Relaxed structures from a DFT study of an adlayer of iPr-dad on Al/Co-terminated CoAl(110)

They can include metastable forms and reference structures, such as a clean host or a free molecule. Learned potentials proposed many of the starting structures, and made any amorphous part.

A slab (Al56C24Co56H48N6), relaxed in rev-vdW-DF2 with the first 56 atoms held:
190
Lattice="13.9062 0 0 -4.6354 11.472 0 0 0 27.5" pbc="T T F"
Al 0 0 6
Al 6.953 0 6
Co 4.635 0.819 6
Co 11.589 0.819 6
Al 2.318 1.639 6
Al 9.271 1.639 6
Co 0 2.458 6
Co 6.953 2.458 6
Al 4.635 3.278 6
Al 11.589 3.278 6
Co 2.318 4.097 6
Co 9.271 4.097 6
Al 0 4.917 6
Al 6.953 4.917 6
Co -2.318 5.736 6
Co 4.635 5.736 6
Al 2.318 6.555 6
Al 9.271 6.555 6
Co 0 7.375 6
Co 6.953 7.375 6
Al -2.318 8.194 6
Al 4.635 8.194 6
Co 2.318 9.014 6
Co 9.271 9.014 6
Al 0 9.833 6
Al 6.953 9.833 6
Co -2.318 10.653 6
Co 4.635 10.653 6
Al 3.477 0 8.007
Al 10.43 0 8.007
Co 1.159 0.819 8.007
Co 8.112 0.819 8.007
Al 5.794 1.639 8.007
Al 12.747 1.639 8.007
Co 3.477 2.458 8.007
Co 10.43 2.458 8.007
Al 1.159 3.278 8.007
Al 8.112 3.278 8.007
Co -1.159 4.097 8.007
Co 5.794 4.097 8.007
Al 3.477 4.917 8.007
Al 10.43 4.917 8.007
Co 1.159 5.736 8.007
Co 8.112 5.736 8.007
Al -1.159 6.555 8.007
Al 5.794 6.555 8.007
Co 3.477 7.375 8.007
Co 10.43 7.375 8.007
Al 1.159 8.194 8.007
Al 8.112 8.194 8.007
Co -1.159 9.014 8.007
Co 5.794 9.014 8.007
Al -3.477 9.833 8.007
Al 3.477 9.833 8.007
Co 1.159 10.653 8.007
Co 8.112 10.653 8.007
Al 6.955 0.004 9.984
Co 4.629 0.823 9.98
Co 11.623 0.819 10.044
Al 9.282 1.623 9.993
Al 2.31 1.651 10.03
Co -0.015 2.446 10.032
Co 6.972 2.467 10.005
Al 4.64 3.281 10.025
Al 11.58 3.261 10.014
Co 2.322 4.137 10.028
Co 9.255 4.069 10.009
Al -0.01 4.917 9.962
Al 6.927 4.89 9.976
Co 4.621 5.715 10.036
Co 11.565 5.753 9.983
Al 2.315 6.557 10.044
Al 9.282 6.568 9.982
Co -0.004 7.379 10.006
Co 6.977 7.374 9.997
Al 4.642 8.186 10.011
Co 2.342 9.018 9.988
Co 9.254 9.009 10.037
Al -0.006 9.835 10.022
Al 6.963 9.837 10.009
Co 4.646 10.646 9.976
Co -2.315 10.652 10.009
Al 9.265 11.469 10.032
Al -2.318 8.198 10.053
Co 8.104 5.696 11.849
Co 8.085 0.817 11.895
Co 10.372 2.423 11.945
Co 3.477 2.503 11.944
Co -1.152 4.138 11.879
Co 5.816 9.014 11.916
Co 1.158 10.745 11.929
Co 1.133 0.743 12.001
Al 5.782 1.675 12.01
Al 1.182 3.324 12.013
Co 5.834 4.173 12.025
Al 10.422 4.817 12.021
Co 1.013 5.771 11.987
Al -1.256 6.575 12.023
Al 5.805 6.625 12.001
Co 10.342 7.256 12.044
Co 3.417 7.374 12.042
Al 1.231 8.303 11.991
Co -1.101 9.04 12.047
Al -3.417 9.747 12.038
Al 3.515 9.843 12.043
Co 8.178 10.605 12.045
Al 5.786 11.467 12.033
Al 3.452 0.042 12.058
Al 8.089 3.204 12.279
Al 3.51 4.924 12.263
Al 8.1 8.211 12.253
Al 12.74 1.848 12.392
N 11.234 1.06 13.621
N 0.319 8.108 13.628
N 0.153 1.074 13.686
N 6.997 4.088 13.742
C 7.363 5.482 13.696
C 8.766 5.892 13.701
N 2.995 6.305 13.71
C 0.398 6.656 13.726
N 9.124 7.285 13.714
C 7.332 11.243 13.724
C 1.636 5.877 13.866
H 0.712 10.735 13.931
C 8.777 11.288 13.885
H 9.467 5.221 14.223
H 6.671 6.166 14.225
H -0.423 6.187 14.312
H 6.8 10.492 14.326
H 4.952 2.182 14.397
H 1.473 2.505 14.383
H 8.638 0.931 14.514
H 1.508 4.991 14.505
H 2.614 0.317 14.649
H 4.832 6.153 14.624
H 2.233 10.017 14.591
H 9.255 10.589 14.581
H 9.633 3.252 14.659
H 4.229 8.548 14.66
H 6.576 1.571 14.846
C 0.914 1.659 14.833
H 11.388 3.467 14.801
C 1.159 10.145 14.778
H 10.148 8.698 14.852
C 0.431 8.819 14.925
H -1.585 9.576 14.903
C 10.701 1.404 14.978
C 6.344 3.729 15.04
C 3.818 6.443 14.95
C 5.8 2.313 15.091
H 5.488 4.415 15.145
C 9.524 7.81 15.052
C 10.529 2.899 15.188
H 4.898 11.033 15.22
C 9.4 0.653 15.267
H 11.188 6.409 15.271
H 7.661 8.93 15.285
C 1.95 0.714 15.431
H -0.688 2.963 15.525
C 3.934 7.872 15.478
H 1.037 8.165 15.581
C -0.933 8.998 15.576
H 11.466 1.049 15.69
H 3.325 4.445 15.711
H 1.033 10.775 15.673
H -1.399 8.024 15.753
C 0.016 2.224 15.93
C 10.352 6.812 15.864
H 2.991 8.225 15.918
C 8.285 8.227 15.853
H -3.155 11.34 15.959
H 5.433 2.096 16.108
C 3.391 5.487 16.066
H 7.666 7.348 16.095
H 2.569 1.257 16.163
C 7.273 3.971 16.235
H 7.742 4.965 16.193
H 9.737 5.969 16.211
H 9.017 0.905 16.269
H 10.409 3.115 16.263
H 8.067 3.214 16.282
H 4.709 7.916 16.261
H -0.552 1.428 16.436
H 2.414 5.772 16.489
H -0.848 9.525 16.54
H 0.636 2.723 16.692
H 10.758 7.306 16.758
H 8.577 8.704 16.803
H 4.13 5.524 16.882
H 6.691 3.913 17.168

A slab (Al56C24Co56H48N6), relaxed in rev-vdW-DF2 with the first 56 atoms held:
190
Lattice="13.9062 0 0 -4.6354 11.472 0 0 0 27.5" pbc="T T F"
Al 0 0 6
Al 6.953 0 6
Co 4.635 0.819 6
Co 11.589 0.819 6
Al 2.318 1.639 6
Al 9.271 1.639 6
Co 0 2.458 6
Co 6.953 2.458 6
Al 4.635 3.278 6
Al 11.589 3.278 6
Co 2.318 4.097 6
Co 9.271 4.097 6
Al 0 4.917 6
Al 6.953 4.917 6
Co -2.318 5.736 6
Co 4.635 5.736 6
Al 2.318 6.555 6
Al 9.271 6.555 6
Co 0 7.375 6
Co 6.953 7.375 6
Al -2.318 8.194 6
Al 4.635 8.194 6
Co 2.318 9.014 6
Co 9.271 9.014 6
Al 0 9.833 6
Al 6.953 9.833 6
Co -2.318 10.653 6
Co 4.635 10.653 6
Al 3.477 0 8.007
Al 10.43 0 8.007
Co 1.159 0.819 8.007
Co 8.112 0.819 8.007
Al 5.794 1.639 8.007
Al 12.747 1.639 8.007
Co 3.477 2.458 8.007
Co 10.43 2.458 8.007
Al 1.159 3.278 8.007
Al 8.112 3.278 8.007
Co -1.159 4.097 8.007
Co 5.794 4.097 8.007
Al 3.477 4.917 8.007
Al 10.43 4.917 8.007
Co 1.159 5.736 8.007
Co 8.112 5.736 8.007
Al -1.159 6.555 8.007
Al 5.794 6.555 8.007
Co 3.477 7.375 8.007
Co 10.43 7.375 8.007
Al 1.159 8.194 8.007
Al 8.112 8.194 8.007
Co -1.159 9.014 8.007
Co 5.794 9.014 8.007
Al -3.477 9.833 8.007
Al 3.477 9.833 8.007
Co 1.159 10.653 8.007
Co 8.112 10.653 8.007
Al 6.954 0.005 9.984
Co 4.628 0.823 9.98
Co 11.623 0.819 10.044
Al 9.281 1.623 9.993
Al 2.31 1.651 10.03
Co -0.015 2.447 10.032
Co 6.971 2.467 10.005
Al 4.64 3.281 10.025
Al 11.58 3.261 10.014
Co 2.322 4.138 10.028
Co 9.255 4.069 10.009
Al -0.011 4.917 9.962
Al 6.927 4.89 9.976
Co 4.62 5.716 10.036
Co 11.564 5.753 9.983
Al 2.314 6.557 10.045
Al 9.282 6.568 9.982
Co -0.005 7.379 10.006
Co 6.977 7.375 9.998
Al 4.641 8.186 10.011
Co 2.342 9.018 9.988
Co 9.253 9.009 10.037
Al -0.006 9.835 10.022
Al 6.963 9.838 10.009
Co 4.645 10.646 9.975
Co -2.316 10.652 10.009
Al 9.265 11.47 10.033
Al -2.319 8.199 10.052
Co 8.104 5.696 11.849
Co 8.085 0.818 11.895
Co 10.37 2.423 11.945
Co 3.477 2.504 11.944
Co -1.152 4.139 11.879
Co 5.816 9.015 11.916
Co 1.157 10.746 11.93
Co 1.133 0.745 12.003
Al 5.781 1.676 12.009
Al 1.181 3.325 12.013
Co 5.833 4.174 12.025
Al 10.421 4.817 12.021
Co 1.011 5.773 11.988
Al -1.257 6.576 12.023
Al 5.804 6.625 12.001
Co 10.341 7.256 12.044
Co 3.417 7.375 12.042
Al 1.23 8.304 11.989
Co -1.102 9.041 12.047
Al -3.418 9.748 12.038
Al 3.515 9.843 12.042
Co 8.177 10.606 12.046
Al 5.786 11.467 12.031
Al 3.452 0.042 12.057
Al 8.088 3.205 12.278
Al 3.509 4.925 12.264
Al 8.1 8.212 12.254
Al 12.736 1.849 12.387
N 11.227 1.059 13.619
N 0.316 8.113 13.626
N 0.147 1.08 13.684
N 6.995 4.09 13.742
C 7.362 5.483 13.696
C 8.766 5.892 13.702
N 2.993 6.307 13.71
C 0.395 6.66 13.726
N 9.124 7.285 13.714
C 7.33 11.244 13.725
C 1.633 5.881 13.867
H 0.728 10.741 13.925
C 8.774 11.294 13.886
H 9.466 5.221 14.223
H 6.67 6.168 14.224
H -0.425 6.193 14.313
H 6.8 10.492 14.327
H 4.943 2.189 14.394
H 1.439 2.535 14.386
H 8.625 0.925 14.498
H 1.504 4.996 14.507
H 2.629 0.377 14.645
H 4.829 6.159 14.625
H 2.241 10.006 14.588
H 9.254 10.597 14.583
H 9.609 3.245 14.66
H 4.221 8.552 14.663
H 6.565 1.574 14.847
C 0.897 1.677 14.832
H 11.363 3.466 14.797
C 1.169 10.146 14.773
H 10.148 8.699 14.851
C 0.424 8.828 14.92
H -1.578 9.619 14.877
C 10.684 1.4 14.973
C 6.339 3.733 15.04
C 3.815 6.446 14.951
C 5.791 2.318 15.091
H 5.485 4.421 15.142
C 9.526 7.81 15.051
C 10.508 2.894 15.185
H 4.884 11.026 15.206
C 9.384 0.646 15.254
H 11.194 6.412 15.266
H 7.662 8.928 15.288
C 1.952 0.75 15.427
H -0.73 2.946 15.528
C 3.925 7.874 15.48
H 1.017 8.171 15.585
C -0.943 9.03 15.557
H 11.446 1.044 15.689
H 3.323 4.447 15.71
H -1.428 8.065 15.73
H 1.048 10.779 15.667
C -0.012 2.22 15.931
C 10.357 6.813 15.861
H 2.98 8.225 15.918
C 8.289 8.225 15.856
H -3.136 11.359 15.942
H 5.421 2.103 16.106
C 3.388 5.488 16.066
H 7.67 7.346 16.098
H 2.552 1.299 16.169
C 7.266 3.973 16.237
H 7.743 4.962 16.192
H 9.745 5.968 16.209
H 8.995 0.896 16.255
H 10.391 3.108 16.261
H 8.052 3.209 16.292
H 4.698 7.92 16.266
H -0.564 1.409 16.433
H 2.411 5.772 16.489
H -0.859 9.557 16.522
H 0.598 2.728 16.695
H 10.764 7.307 16.755
H 8.582 8.702 16.805
H 4.127 5.525 16.882
H 6.678 3.924 17.167

A slab (Al56C32Co56H64N8), relaxed in rev-vdW-DF2 with the first 56 atoms held:
216
Lattice="13.9062 0 0 -4.6354 11.472 0 0 0 27.5" pbc="T T F"
Al 0 0 6
Al 6.953 0 6
Co 4.635 0.819 6
Co 11.589 0.819 6
Al 2.318 1.639 6
Al 9.271 1.639 6
Co 0 2.458 6
Co 6.953 2.458 6
Al 4.635 3.278 6
Al 11.589 3.278 6
Co 2.318 4.097 6
Co 9.271 4.097 6
Al 0 4.917 6
Al 6.953 4.917 6
Co -2.318 5.736 6
Co 4.635 5.736 6
Al 2.318 6.555 6
Al 9.271 6.555 6
Co 0 7.375 6
Co 6.953 7.375 6
Al -2.318 8.194 6
Al 4.635 8.194 6
Co 2.318 9.014 6
Co 9.271 9.014 6
Al 0 9.833 6
Al 6.953 9.833 6
Co -2.318 10.653 6
Co 4.635 10.653 6
Al 3.477 0 8.007
Al 10.43 0 8.007
Co 1.159 0.819 8.007
Co 8.112 0.819 8.007
Al 5.794 1.639 8.007
Al 12.747 1.639 8.007
Co 3.477 2.458 8.007
Co 10.43 2.458 8.007
Al 1.159 3.278 8.007
Al 8.112 3.278 8.007
Co -1.159 4.097 8.007
Co 5.794 4.097 8.007
Al 3.477 4.917 8.007
Al 10.43 4.917 8.007
Co 1.159 5.736 8.007
Co 8.112 5.736 8.007
Al -1.159 6.555 8.007
Al 5.794 6.555 8.007
Co 3.477 7.375 8.007
Co 10.43 7.375 8.007
Al 1.159 8.194 8.007
Al 8.112 8.194 8.007
Co -1.159 9.014 8.007
Co 5.794 9.014 8.007
Al -3.477 9.833 8.007
Al 3.477 9.833 8.007
Co 1.159 10.653 8.007
Co 8.112 10.653 8.007
Al 6.973 0.033 9.988
Co 4.658 0.836 10.008
Co 11.554 0.829 10.003
Al 2.334 1.639 10.007
Al 9.252 1.654 10.043
Co -0.018 2.455 9.978
Al 11.584 3.282 10.02
Co 2.316 4.101 10.006
Co 9.249 4.11 10.006
Al 6.938 4.889 9.983
Co -2.31 5.736 10.017
Co 4.669 5.728 10.02
Al 2.337 6.547 10.042
Al 9.287 6.587 9.957
Co 6.944 7.385 10.017
Al -2.311 8.19 10.042
Al 4.623 8.177 9.97
Co 2.304 8.987 10.003
Co 9.248 9.023 10.014
Al -0.014 9.797 9.975
Al 6.963 9.868 9.973
Co -2.309 10.63 9.988
Co 4.648 10.682 10.006
Al 9.243 11.461 10.008
Co 6.957 2.457 10.076
Al 4.647 3.267 10.069
Al 0.004 4.912 10.051
Co 0.035 7.349 10.056
Co 8.1 5.792 11.825
Co 1.16 10.619 11.847
Co 1.143 0.725 11.909
Co 10.437 2.475 11.945
Al 1.106 3.149 11.95
Co 5.824 9.031 11.853
Al 3.478 9.842 11.935
Al 3.509 0.043 11.972
Al 12.728 1.625 11.992
Co 3.461 2.421 12.039
Co 5.893 4.181 12.05
Al 3.552 4.925 11.992
Al 10.432 4.861 12.012
Al -1.197 6.595 12.036
Co 10.38 7.299 11.995
Co 3.519 7.463 11.998
Co -1.094 9.078 12.037
Al -3.475 9.802 11.987
Co 8.02 10.613 12.007
Co 8.017 0.772 12.096
Co 1.2 5.667 12.075
Al 10.354 0.085 12.22
Al 8.164 3.24 12.236
Co -1.101 4.137 12.171
Al 5.774 6.604 12.23
Al 8.116 8.219 12.151
Al 5.761 1.665 12.299
Al 1.152 8.118 12.294
N 2.185 3.164 13.521
C 8.921 6.03 13.643
C 4.995 8.897 13.65
N 7.182 4.214 13.69
C 2.032 4.617 13.66
C 7.524 5.605 13.694
N 9.195 7.438 13.67
N 4.693 7.495 13.73
C 6.385 9.349 13.748
C 0.395 10.43 13.671
C 1.817 10.724 13.706
N 6.728 10.746 13.719
H 1.003 0.708 13.834
N -0.007 9.066 13.793
N 6.946 0.571 13.876
N -0.466 4.416 13.944
C 0.708 5.186 13.952
H 4.243 9.556 14.108
H 9.647 5.398 14.175
H 2.399 9.926 14.194
H -0.251 11.176 14.169
H 11.264 1.94 14.32
H 2.827 5.101 14.252
H 6.859 6.252 14.293
H 7.056 8.691 14.321
H -3.309 9.839 14.275
H 2.667 0.459 14.524
H 2.118 7.281 14.528
H 10.849 3.949 14.597
C 1.712 0.979 14.669
H 0.745 5.987 14.685
H -1.117 6.753 14.713
H 8.9 9.835 14.698
H 12.904 0.202 14.833
C 1.884 2.472 14.799
H 6.571 2.655 14.824
H 10.861 7.523 14.918
C 9.833 7.905 14.928
H -1.784 9.227 14.879
C 6.89 3.672 15.033
H 4.242 5.983 15.044
C 9.866 9.416 14.981
C 7.204 11.424 14.982
H 0.916 2.857 15.128
H 4.873 4.351 15.12
C 4.201 7.074 15.07
C -0.768 8.873 15.074
H 10.017 1.107 15.242
C 11.095 1.262 15.173
H 8.094 1.632 15.228
H -0.97 2.866 15.217
C 7.444 0.761 15.278
C -1.011 3.97 15.252
H 4.512 10.857 15.251
H 9.02 3.325 15.379
C 11.439 4.35 15.433
C 2.766 7.461 15.394
H 3.897 2.442 15.537
H 11.328 5.441 15.459
C -0.825 7.439 15.522
H 1.241 0.586 15.586
H 2.673 8.519 15.666
H 5.383 1.339 15.793
C 5.755 4.342 15.768
C 2.909 2.763 15.885
C 8.143 3.719 15.906
H 0.15 7.139 15.926
C 3.664 11.126 15.883
H 6.162 7.373 16.017
H -3.765 9.772 15.986
H 11.436 1.753 16.098
H 2.962 3.832 16.137
H 6.018 5.358 16.076
H 3.081 10.229 16.124
H -0.388 10.762 16.15
H 8.352 4.758 16.186
C 9.158 7.357 16.19
C 5.099 7.573 16.205
H 8.078 7.563 16.204
H 7.532 9.604 16.206
C 6.297 0.992 16.287
H 9.302 6.277 16.29
H 2.406 6.871 16.255
H -1.557 7.337 16.338
H 4.984 8.655 16.345
C -0.241 9.684 16.262
C 7.096 10.604 16.274
H 11.042 3.941 16.375
H 0.847 4.457 16.381
H 0.828 9.486 16.436
C -0.239 4.396 16.52
H 6.058 10.499 16.608
H 5.51 3.778 16.68
H 8.7 0.031 16.839
H 6.058 0.068 16.823
H 2.662 2.213 16.808
H 8.009 3.159 16.843
H -0.585 5.364 16.904
H 6.582 1.733 17.047
H 4.819 7.08 17.15
H 9.602 7.832 17.079
H 7.643 11.146 17.063
H -0.788 9.372 17.167
H -0.433 3.649 17.305

A slab (Al56C32Co56H64N8), relaxed in rev-vdW-DF2 with the first 56 atoms held:
216
Lattice="13.9062 0 0 -4.6354 11.472 0 0 0 27.5" pbc="T T F"
Al 0 0 6
Al 6.953 0 6
Co 4.635 0.819 6
Co 11.589 0.819 6
Al 2.318 1.639 6
Al 9.271 1.639 6
Co 0 2.458 6
Co 6.953 2.458 6
Al 4.635 3.278 6
Al 11.589 3.278 6
Co 2.318 4.097 6
Co 9.271 4.097 6
Al 0 4.917 6
Al 6.953 4.917 6
Co -2.318 5.736 6
Co 4.635 5.736 6
Al 2.318 6.555 6
Al 9.271 6.555 6
Co 0 7.375 6
Co 6.953 7.375 6
Al -2.318 8.194 6
Al 4.635 8.194 6
Co 2.318 9.014 6
Co 9.271 9.014 6
Al 0 9.833 6
Al 6.953 9.833 6
Co -2.318 10.653 6
Co 4.635 10.653 6
Al 3.477 0 8.007
Al 10.43 0 8.007
Co 1.159 0.819 8.007
Co 8.112 0.819 8.007
Al 5.794 1.639 8.007
Al 12.747 1.639 8.007
Co 3.477 2.458 8.007
Co 10.43 2.458 8.007
Al 1.159 3.278 8.007
Al 8.112 3.278 8.007
Co -1.159 4.097 8.007
Co 5.794 4.097 8.007
Al 3.477 4.917 8.007
Al 10.43 4.917 8.007
Co 1.159 5.736 8.007
Co 8.112 5.736 8.007
Al -1.159 6.555 8.007
Al 5.794 6.555 8.007
Co 3.477 7.375 8.007
Co 10.43 7.375 8.007
Al 1.159 8.194 8.007
Al 8.112 8.194 8.007
Co -1.159 9.014 8.007
Co 5.794 9.014 8.007
Al -3.477 9.833 8.007
Al 3.477 9.833 8.007
Co 1.159 10.653 8.007
Co 8.112 10.653 8.007
Al 6.97 0.028 9.971
Co 4.651 0.839 10.017
Co 11.567 0.822 10.006
Al 2.318 1.622 10.023
Al 9.261 1.649 10.012
Co -0.015 2.454 9.993
Co 6.929 2.457 10.001
Al 4.627 3.28 10.012
Al 11.592 3.286 10.035
Co 2.293 4.093 9.999
Co 9.288 4.129 10.016
Al -0.006 4.907 10.036
Al 6.97 4.923 10.014
Co 11.577 5.719 10.029
Co 4.667 5.753 9.993
Al 2.342 6.563 10.018
Al 9.269 6.558 10.018
Co 0.036 7.354 10.04
Co 6.936 7.362 10.011
Al -2.303 8.211 10.048
Al 4.615 8.186 9.967
Co 2.301 8.993 10.001
Co 9.292 9.034 10.027
Al -0.027 9.803 9.977
Al 6.974 9.87 9.976
Co -2.32 10.622 10.009
Co 4.651 10.686 10.004
Al 9.247 11.449 10.008
Co 5.765 9.06 11.836
Co 1.18 10.601 11.833
Co 1.103 0.613 11.928
Co 10.423 2.466 11.919
Al 8.127 3.25 11.948
Co 5.819 4.125 11.93
Al 3.522 4.935 11.926
Al 8.062 8.222 11.947
Al 3.473 0.04 11.993
Co 8.037 0.778 12.018
Al 12.713 1.624 12.015
Co 3.485 2.463 11.996
Al 1.116 3.064 12.039
Co 1.197 5.712 11.991
Al -1.19 6.605 12.008
Co 10.437 7.386 11.975
Co 3.53 7.473 12.003
Co -1.094 9.084 12.043
Al 3.473 9.853 11.958
Co 8.039 10.614 12.046
Co -1.073 4.142 12.147
Co 8.124 5.84 12.056
Al 5.744 1.69 12.221
Al 5.78 6.554 12.214
Al 10.381 0.094 12.3
Al 10.42 4.867 12.275
Al 1.162 8.136 12.303
Al -3.58 9.725 12.801
N 2.304 3.339 13.526
C 2.073 4.787 13.567
C 0.423 10.447 13.649
N 6.774 0.793 13.665
N 9.026 5.301 13.749
N 4.779 7.428 13.732
C 5.071 8.835 13.693
C 6.465 9.265 13.681
N 6.802 10.657 13.737
C 1.821 10.869 13.7
C 8.86 6.682 13.839
N 0.077 9.066 13.794
H 6.372 4.065 13.917
N -0.403 4.484 13.891
C 0.736 5.304 13.862
C 10.084 7.519 13.942
H 2.843 5.337 14.125
H -0.287 11.142 14.128
H 7.18 8.624 14.222
H 4.371 9.491 14.243
H 2.494 10.228 14.297
H 1.719 0.817 14.396
H -0.377 0.959 14.412
H 11.098 3.403 14.509
H 10.872 6.943 14.462
H 8.011 7.016 14.457
N 9.947 8.858 14.483
H 8.697 3.468 14.576
H 0.75 6.135 14.559
H 3.463 1.043 14.651
H 9.335 1.156 14.671
H 7.245 2.457 14.713
H 6.532 5.635 14.744
H 2.262 7.385 14.68
H 11.888 1.584 14.764
C 8.36 4.493 14.806
C 6.837 4.586 14.792
H -1.091 6.751 14.752
C 7.197 1.398 14.947
C 2.34 2.837 14.922
H -1.673 9.247 14.915
C 2.471 1.344 15.011
H 4.317 5.842 14.959
C 7.446 10.958 15.044
C 12.659 0.869 15.08
C 4.358 6.935 15.07
C -0.655 8.871 15.091
H 8.254 10.219 15.12
H -0.469 2.869 15.161
H 4.386 3.491 15.197
C -0.809 3.908 15.196
C 11.597 3.922 15.346
H 11.261 4.966 15.335
C 8.559 0.94 15.421
H 1.379 3.103 15.376
C -0.732 7.435 15.534
C 2.99 7.46 15.499
H 3.923 11.33 15.62
H 5.16 1.371 15.739
H 6.412 4.152 15.711
C 3.44 3.499 15.759
H 3.056 8.522 15.786
H 0.251 7.109 15.898
H 6.399 7.218 15.875
H 3.195 4.533 16.035
C 10.079 8.856 15.958
H 2.36 1.045 16.061
H 12.969 1.129 16.105
C 6.189 1.219 16.081
H -2.532 10.584 16.107
C 5.353 7.242 16.201
H -2.996 8.169 16.196
H 5.831 9.96 16.155
H -0.173 10.729 16.179
H 11.291 3.454 16.295
C 8.792 4.831 16.255
H 9.725 5.397 16.31
H 1.048 9.44 16.331
C -0.031 9.648 16.257
C 6.517 10.808 16.254
H 10.569 0.246 16.415
H 8.818 1.444 16.367
H 0.852 4.834 16.355
H 2.617 6.912 16.38
H -1.418 7.35 16.387
H 8.633 7.274 16.366
H -4.233 10.959 16.422
H 6.274 0.223 16.534
C -0.189 4.506 16.475
H 5.165 8.233 16.636
C -3.45 10.203 16.556
H 3.586 2.942 16.697
C 8.884 8.271 16.726
H 7.989 8.896 16.66
H 8.929 3.899 16.826
H 8.013 5.411 16.768
H 6.395 1.958 16.873
H -0.772 5.349 16.861
H 5.234 6.503 17.01
H -0.199 3.722 17.25
H -0.5 9.323 17.198
H 7.124 10.651 17.16
H -3.277 10.089 17.639
H 9.15 8.174 17.792
